Relaxed crystal structures

HoNiP2 (I-4m2), relaxed in r2SCAN:
{"group": "I-4m2", "cell": {"a": 3.785, "c": 9.12}, "sites": [["Ho", "2a", 0, 0, 0], ["Ni", "2c", 0, 0.5, 0.25], ["P", "4e", 0, 0, 0.3751]]}

HoNiB4 (Pbam), relaxed in r2SCAN:
{"group": "Pbam", "cell": {"a": 5.882, "b": 11.404, "c": 3.396}, "sites": [["Ho", "4g", 0.127, 0.1502, 0], ["Ni", "4g", 0.1332, 0.4119, 0], ["B", "4h", 0.284, 0.3152, 0.5], ["B", "4h", 0.362, 0.4668, 0.5], ["B", "4h", 0.3867, 0.0469, 0.5], ["B", "4h", 0.4786, 0.1907, 0.5]]}

HoNiB4 (I4/mmm), relaxed in r2SCAN:
{"group": "I4/mmm", "cell": {"a": 7.485, "c": 8.478}, "sites": [["Ho", "4d", 0, 0.5, 0.25], ["Ho", "4e", 0, 0, 0.2954], ["Ni", "8i", 0.2277, 0, 0], ["B", "16l", 0.2238, 0.3883, 0], ["B", "16m", 0.2328, 0.2328, 0.1527]]}

Ho2Ni3B6 (Cmmm), relaxed in r2SCAN:
{"group": "Cmmm", "cell": {"a": 7.679, "b": 8.605, "c": 3.446}, "sites": [["Ho", "4i", 0, 0.2754, 0], ["Ni", "4g", 0.2263, 0, 0], ["Ni", "2d", 0, 0, 0.5], ["B", "4h", 0.3871, 0, 0.5], ["B", "8q", 0.2345, 0.1493, 0.5]]}

Ho2Ni2AlB6 (Cmmm), relaxed in r2SCAN:
{"group": "Cmmm", "cell": {"a": 7.691, "b": 8.844, "c": 3.46}, "sites": [["Ho", "4i", 0, 0.2874, 0], ["Ni", "4g", 0.2194, 0, 0], ["Al", "2d", 0, 0, 0.5], ["B", "4h", 0.3841, 0, 0.5], ["B", "8q", 0.2408, 0.1534, 0.5]]}

LiHo2Ni2B6 (Cmmm), relaxed in r2SCAN:
{"group": "Cmmm", "cell": {"a": 7.678, "b": 8.773, "c": 3.47}, "sites": [["Ho", "4i", 0, 0.2821, 0], ["Ni", "4g", 0.2247, 0, 0], ["Li", "2d", 0, 0, 0.5], ["B", "4h", 0.3815, 0, 0.5], ["B", "8q", 0.2456, 0.1548, 0.5]]}

Ho2Ni2BeB6 (Cmmm), relaxed in r2SCAN:
{"group": "Cmmm", "cell": {"a": 7.46, "b": 8.747, "c": 3.431}, "sites": [["Ho", "4i", 0, 0.2849, 0], ["Ni", "4g", 0.2043, 0, 0], ["Be", "2d", 0, 0, 0.5], ["B", "4h", 0.3799, 0, 0.5], ["B", "8q", 0.2365, 0.1527, 0.5]]}

CaHo3Ni4B16 (I-4m2), relaxed in PBEsol:
{"group": "I-4m2", "cell": {"a": 7.455, "c": 8.459}, "sites": [["Ca", "2c", 0, 0.5, 0.25], ["Ho", "2d", 0, 0.5, 0.75], ["Ho", "4e", 0, 0, 0.2962], ["Ni", "8i", 0.2272, 0, 0.0007], ["B", "16j", 0.2232, 0.3881, 0.0006], ["B", "16j", 0.2339, 0.231, 0.1523]]}

NaHo3Ni4B16 (I-4m2), relaxed in PBEsol:
{"group": "I-4m2", "cell": {"a": 7.439, "c": 8.458}, "sites": [["Na", "2c", 0, 0.5, 0.25], ["Ho", "2d", 0, 0.5, 0.75], ["Ho", "4e", 0, 0, 0.2953], ["Ni", "8i", 0.2277, 0, -0.0002], ["B", "16j", 0.2231, 0.3881, 0.0002], ["B", "16j", 0.2343, 0.2306, 0.1522]]}

CaHo3Ni4B16 (I4mm), relaxed in PBEsol:
{"group": "I4mm", "cell": {"a": 7.457, "c": 8.457}, "sites": [["Ca", "2a", 0, 0, 0.2958], ["Ho", "2a", 0, 0, 0.7008], ["Ho", "4b", 0, 0.5, 0.2504], ["Ni", "8d", 0.2277, 0, -0.0006], ["B", "16e", 0.2225, 0.3877, -0.0002], ["B", "8c", 0.2338, 0.2338, 0.1526], ["B", "8c", 0.2312, 0.2312, 0.8478]]}

CaHo3Ni4B16 (I4mm), relaxed in r2SCAN:
{"group": "I4mm", "cell": {"a": 7.499, "c": 8.49}, "sites": [["Ca", "2a", 0, 0, 0.2949], ["Ho", "2a", 0, 0, 0.7029], ["Ho", "4b", 0, 0.5, 0.2505], ["Ni", "8d", 0.2272, 0, -0.0009], ["B", "16e", 0.2226, 0.3878, -0.0002], ["B", "8c", 0.2344, 0.2344, 0.1523], ["B", "8c", 0.2324, 0.2324, 0.8478]]}

HoNiSi3 (Cmmm), relaxed in r2SCAN:
{"group": "Cmmm", "cell": {"a": 3.916, "b": 20.86, "c": 3.929}, "sites": [["Ho", "4j", 0, 0.3314, 0.5], ["Ni", "4i", 0, 0.1102, 0], ["Si", "4i", 0, 0.2179, 0], ["Si", "4i", 0, 0.4436, 0], ["Si", "4j", 0, 0.0562, 0.5]]}

CaHo3Ni4B16 (P4/nmm), relaxed in r2SCAN:
{"group": "P4/nmm", "origin": 2, "cell": {"a": 7.497, "c": 8.49}, "sites": [["Ca", "2c", 0.25, 0.25, 0.5451], ["Ho", "2c", 0.25, 0.25, 0.9526], ["Ho", "2a", 0.75, 0.25, 0], ["Ho", "2b", 0.75, 0.25, 0.5], ["Ni", "8i", 0.25, 0.477, 0.2481], ["B", "16k", 0.4727, 0.6378, 0.2496], ["B", "8j", 0.4842, 0.4842, 0.4019], ["B", "8j", 0.4827, 0.4827, 0.0974]]}

CaHo3Ni4B16 (Pm), relaxed in r2SCAN:
{"group": "Pm", "cell": {"a": 5.889, "b": 3.392, "c": 11.423, "beta": 90}, "sites": [["Ca", "1a", 0.1272, 0, 0.1506], ["Ho", "1a", 0.873, 0, 0.8498], ["Ho", "1a", 0.3728, 0, 0.6503], ["Ho", "1a", 0.6265, 0, 0.3491], ["Ni", "1a", 0.1341, 0, 0.4133], ["Ni", "1a", 0.8656, 0, 0.5888], ["Ni", "1a", 0.3673, 0, 0.9102], ["Ni", "1a", 0.6344, 0, 0.087], ["B", "1b", 0.2827, 0.5, 0.3161], ["B", "1b", 0.7162, 0.5, 0.6849], ["B", "1b", 0.2159, 0.5, 0.8153], ["B", "1b", 0.7837, 0.5, 0.1838], ["B", "1b", 0.3621, 0.5, 0.4671], ["B", "1b", 0.6387, 0.5, 0.5332], ["B", "1b", 0.1398, 0.5, 0.9664], ["B", "1b", 0.8607, 0.5, 0.0331], ["B", "1b", 0.3865, 0.5, 0.0468], ["B", "1b", 0.6127, 0.5, 0.9532], ["B", "1b", 0.113, 0.5, 0.5471], ["B", "1b", 0.8869, 0.5, 0.4528], ["B", "1b", 0.4805, 0.5, 0.1895], ["B", "1b", 0.5213, 0.5, 0.8091], ["B", "1b", 0.0214, 0.5, 0.6908], ["B", "1b", 0.9802, 0.5, 0.3101]]}
